Relaxed structures: R-3m TlBiS2(01-12) on I-42d MgGeP2(110)

4 cells of TlBiS2(01-12) on 3 of MgGeP2(110), with [2-1-10] along [1-10]; the film is strained by +2.8% and −0.9% in the plane and −0.7% along its normal. The learned potential PET-MAD placed the film on the substrate, for up to three pairs of terminations. DFT then relaxed up to 6 Å on each side of the interface, with the rest of the substrate held and the rest of the film rigid, and the same atoms of each slab alone.

The interface (28 Bi, 27 Ge, 27 Mg, 54 P, 56 S and 28 Tl atoms), relaxed in r2SCAN+rVV10:
220
Lattice="4.9471 6.4462 0 -15.0726 6.4462 0 0 0 56" pbc="T T F"
P -8.509 3.839 7.261
P -1.835 3.839 7.261
P -10.235 10.285 7.261
P -12.502 7.289 7.634
P -5.828 7.289 7.634
P 0.845 7.289 7.634
Mg -8.159 6.226 7.938
Mg -1.486 6.226 7.938
Mg -9.885 12.672 7.938
Ge -3.73 3.086 8.065
Ge -12.13 9.532 8.065
Ge -5.456 9.532 8.065
P -5.184 4.101 9.517
P 1.49 4.101 9.517
P -6.91 10.548 9.517
Mg -0.878 3.228 9.571
Ge -11.708 6.43 9.65
Ge -5.035 6.43 9.65
Ge 1.638 6.43 9.65
Mg -9.277 9.674 9.571
Mg -2.604 9.674 9.571
P -1.105 0.72 9.834
P -9.504 7.166 9.834
P -2.831 7.166 9.834
P -12.834 7.145 11.578
P -6.16 7.145 11.578
P 0.513 7.145 11.578
Mg -4.205 3.22 11.72
Mg 2.468 3.22 11.72
Ge -15.049 6.443 11.732
Ge -8.376 6.443 11.732
Ge -1.702 6.443 11.732
Mg -5.932 9.666 11.72
P -8.492 4.115 11.803
P -1.818 4.115 11.803
P -10.218 10.561 11.803
P -0.975 0.903 13.623
P -9.375 7.349 13.623
P -2.701 7.349 13.623
Ge -7.536 3.223 13.746
Ge -0.863 3.223 13.746
Mg -11.736 6.446 13.746
Mg -5.063 6.446 13.746
Mg 1.61 6.446 13.746
Ge -9.262 9.669 13.746
P -5.324 3.932 13.868
P 1.349 3.932 13.868
P -7.05 10.378 13.868
P -8.661 3.932 15.655
P -1.988 3.932 15.655
P -10.387 10.378 15.655
Mg 0 0 15.777
Ge -4.2 3.223 15.777
Ge 2.474 3.223 15.777
Mg -8.399 6.446 15.777
Mg -1.726 6.446 15.777
Ge -5.926 9.669 15.777
P -12.711 7.349 15.9
P -6.038 7.349 15.9
P 0.635 7.349 15.9
P -5.175 4.126 17.686
P 1.498 4.126 17.686
P -6.901 10.572 17.686
Mg -7.536 3.223 17.808
Mg -0.863 3.223 17.808
Ge -11.736 6.446 17.808
Ge -5.063 6.446 17.808
Ge 1.61 6.446 17.808
Mg -9.262 9.669 17.808
P -1.125 0.709 17.931
P -9.524 7.155 17.931
P -2.851 7.155 17.931
Mg -4.088 3.13 19.695
Ge -1.653 6.376 19.728
P -6.256 7.218 19.662
P -12.822 7.104 19.828
P 0.541 7.08 19.756
P -8.62 4.16 19.878
Ge -8.443 6.467 19.859
Ge 4.925 6.453 19.901
Mg -12.601 9.661 19.878
Mg -6.043 9.737 19.92
P -1.791 4.086 19.974
P -10.191 10.541 20.066
P -2.705 7.34 21.477
Ge -2.586 9.613 21.65
P -5.369 3.963 21.69
Mg -5.009 6.445 21.66
P -1.109 0.943 21.791
P -9.263 7.272 21.901
Ge -0.941 3.281 21.991
P 1.286 3.99 22.021
Ge -9.213 9.623 22.034
Mg -11.683 6.416 22.114
Mg 1.411 6.524 22.152
P -6.955 10.303 22.243
Ge -4.233 2.973 23.343
Mg -7.77 6.189 23.736
P -8.277 3.661 23.755
Mg -2.431 6.71 23.826
Ge -5.486 9.267 23.812
Ge -12.651 9.567 23.846
Mg 0.022 0.072 23.853
P -2.226 4.018 23.867
P -10.39 10.347 23.939
P -5.273 6.981 24.088
P -12.634 7.309 24.325
P 0.141 7.504 24.295
S 1.284 4.21 25.566
S -1.282 0.975 25.729
S -6.042 9.888 25.946
S -8.468 6.585 26.015
Tl -8.425 11.267 26.322
Tl -10.586 8.347 26.378
Tl -3.451 2.718 26.618
Tl -0.974 5.871 26.863
Bi -6.064 7.281 27.007
Bi -8.425 4.047 27.135
Bi 0.785 1.96 27.181
Bi 3.259 5.247 27.285
S -6.145 4.811 28.498
S -3.614 8.005 28.538
S -0.928 3.377 28.625
S 1.45 6.57 28.621
S -9.995 5.157 28.908
S -7.537 8.46 28.954
S -12.264 9.425 28.999
S -9.767 12.682 28.962
Tl -3.495 5.325 30.285
Tl -1.064 8.576 30.282
Bi -5.322 9.258 30.429
Bi -1.427 1.166 30.541
Bi 1.035 4.369 30.461
Bi -7.792 6.082 30.452
Tl -12.121 6.793 30.504
Tl -9.661 10.015 30.522
S 0.667 2.119 32.07
S -8.106 3.731 32.07
S 3.14 5.342 32.07
S -5.633 6.954 32.07
S -3.26 2.555 32.193
S -0.787 5.778 32.193
S -9.56 7.389 32.193
S -7.086 10.612 32.193
Bi -1.123 3.485 33.809
Tl -5.509 4.29 33.811
Bi -9.896 5.096 33.809
Bi 1.351 6.708 33.809
Tl -3.035 7.513 33.811
Bi -7.423 8.319 33.809
Tl -11.808 9.124 33.811
Tl -9.335 12.348 33.811
S -1.458 1.189 35.426
S 1.016 4.412 35.426
S -7.757 6.024 35.426
S -5.284 9.247 35.426
S -2.912 4.848 35.549
S -11.685 6.459 35.549
S -0.438 8.071 35.549
S -9.211 9.682 35.549
Tl 1.14 1.748 37.167
Bi -3.248 2.554 37.165
Tl -7.633 3.36 37.167
Tl 3.613 4.971 37.167
Bi -0.774 5.777 37.165
Tl -5.16 6.583 37.167
Bi -9.547 7.389 37.165
Bi -7.074 10.612 37.165
S -1.109 3.482 38.782
S -9.882 5.094 38.782
S 1.365 6.705 38.782
S -7.409 8.317 38.782
S -5.036 3.918 38.906
S -2.563 7.141 38.906
S -11.336 8.752 38.906
S -8.862 11.975 38.906
Tl -0.985 0.818 40.523
Tl 1.489 4.041 40.523
Bi -2.899 4.848 40.521
Tl -7.285 5.653 40.523
Bi -11.672 6.459 40.521
Bi -0.426 8.071 40.521
Tl -4.811 8.876 40.523
Bi -9.199 9.682 40.521
S -3.234 2.552 42.139
S -0.76 5.775 42.139
S -9.533 7.387 42.139
S -7.06 10.61 42.139
S -4.688 6.211 42.262
S -13.461 7.822 42.262
S -2.214 9.434 42.262
S -10.987 11.045 42.262
Bi -5.119 3.981 43.878
Bi -2.645 7.204 43.878
Bi -11.418 8.816 43.878
Bi -8.945 12.039 43.878
Tl -0.621 3.1 43.957
Tl -9.395 4.712 43.957
Tl 1.852 6.323 43.957
Tl -6.921 7.935 43.957
S -0.497 0.439 45.501
S 1.977 3.662 45.501
S -6.797 5.274 45.501
S -4.323 8.497 45.501
S -2.956 4.888 45.649
S -11.729 6.5 45.649
S -0.482 8.112 45.649
S -9.255 9.723 45.649
Bi -4.583 6.144 47.295
Bi -13.356 7.755 47.295
Bi -2.109 9.367 47.295
Bi -10.882 10.978 47.295
Tl -2.992 2.373 47.487
Tl -0.518 5.596 47.487
Tl -9.291 7.208 47.487
Tl -6.818 10.431 47.487
S -5.023 3.913 48.738
S -2.549 7.136 48.738
S -11.322 8.747 48.738
S -8.849 11.97 48.738

The strained slab of R-3m TlBiS2(01-12) alone (28 Bi, 56 S and 28 Tl atoms), relaxed in r2SCAN+rVV10:
112
Lattice="4.9471 6.4462 0 -15.0726 6.4462 0 0 0 38.4" pbc="T T F"
S -1.523 1.222 7.653
S 0.951 4.445 7.653
S -7.822 6.056 7.652
S -5.348 9.279 7.652
Tl -3.502 2.74 8.928
Tl -1.027 5.962 8.931
Tl -9.801 7.573 8.929
Tl -7.327 10.797 8.927
Bi 0.548 2.197 9.072
Bi -8.226 3.808 9.072
Bi 3.021 5.42 9.072
Bi -5.753 7.031 9.072
S -1.088 3.449 10.727
S -9.862 5.061 10.727
S 1.386 6.672 10.727
S -7.389 8.284 10.727
S -6.028 4.676 10.863
S -3.554 7.898 10.862
S -12.327 9.51 10.861
S -9.853 12.734 10.861
Tl -3.4 5.218 12.404
Tl -12.174 6.831 12.404
Tl -0.927 8.442 12.404
Tl -9.701 10.054 12.404
Bi -1.398 1.125 12.498
Bi 1.076 4.348 12.498
Bi -7.698 5.96 12.498
Bi -5.225 9.183 12.498
S 0.647 2.119 14.105
S -8.126 3.731 14.105
S 3.12 5.342 14.105
S -5.653 6.954 14.105
S -3.28 2.555 14.229
S -0.807 5.778 14.229
S -9.58 7.389 14.229
S -7.106 10.612 14.229
Bi -1.143 3.485 15.844
Tl -5.529 4.29 15.846
Bi -9.916 5.096 15.844
Bi 1.33 6.708 15.844
Tl -3.055 7.513 15.846
Bi -7.443 8.319 15.844
Tl -11.828 9.124 15.846
Tl -9.355 12.348 15.846
S -1.478 1.189 17.461
S 0.996 4.412 17.461
S -7.777 6.024 17.461
S -5.304 9.247 17.461
S -2.932 4.848 17.585
S -11.705 6.459 17.585
S -0.458 8.071 17.585
S -9.231 9.682 17.585
Tl 1.12 1.748 19.203
Bi -3.268 2.554 19.201
Tl -7.653 3.36 19.203
Tl 3.593 4.971 19.203
Bi -0.794 5.777 19.201
Tl -5.18 6.583 19.203
Bi -9.568 7.389 19.201
Bi -7.094 10.612 19.201
S -1.129 3.482 20.818
S -9.902 5.094 20.818
S 1.344 6.705 20.818
S -7.429 8.317 20.818
S -5.056 3.918 20.941
S -2.583 7.141 20.941
S -11.356 8.752 20.941
S -8.882 11.975 20.941
Tl -1.005 0.818 22.559
Tl 1.469 4.041 22.559
Bi -2.919 4.848 22.557
Tl -7.305 5.653 22.559
Bi -11.692 6.459 22.557
Bi -0.446 8.071 22.557
Tl -4.831 8.876 22.559
Bi -9.219 9.682 22.557
S -3.254 2.552 24.174
S -0.78 5.775 24.174
S -9.554 7.387 24.174
S -7.08 10.61 24.174
S -4.708 6.211 24.298
S -13.481 7.822 24.298
S -2.234 9.434 24.298
S -11.007 11.045 24.298
Bi -5.139 3.981 25.913
Bi -2.665 7.204 25.913
Bi -11.438 8.816 25.913
Bi -8.965 12.039 25.913
Tl -0.642 3.1 25.992
Tl -9.415 4.712 25.992
Tl 1.832 6.323 25.992
Tl -6.941 7.935 25.992
S -0.517 0.439 27.537
S 1.956 3.662 27.537
S -6.817 5.274 27.537
S -4.343 8.497 27.537
S -2.976 4.888 27.685
S -11.749 6.5 27.685
S -0.502 8.112 27.685
S -9.275 9.723 27.685
Bi -4.603 6.144 29.331
Bi -13.376 7.755 29.331
Bi -2.129 9.367 29.331
Bi -10.902 10.978 29.331
Tl -3.012 2.373 29.522
Tl -0.538 5.596 29.522
Tl -9.311 7.208 29.522
Tl -6.838 10.431 29.522
S -5.043 3.913 30.773
S -2.569 7.136 30.773
S -11.342 8.747 30.773
S -8.869 11.97 30.773
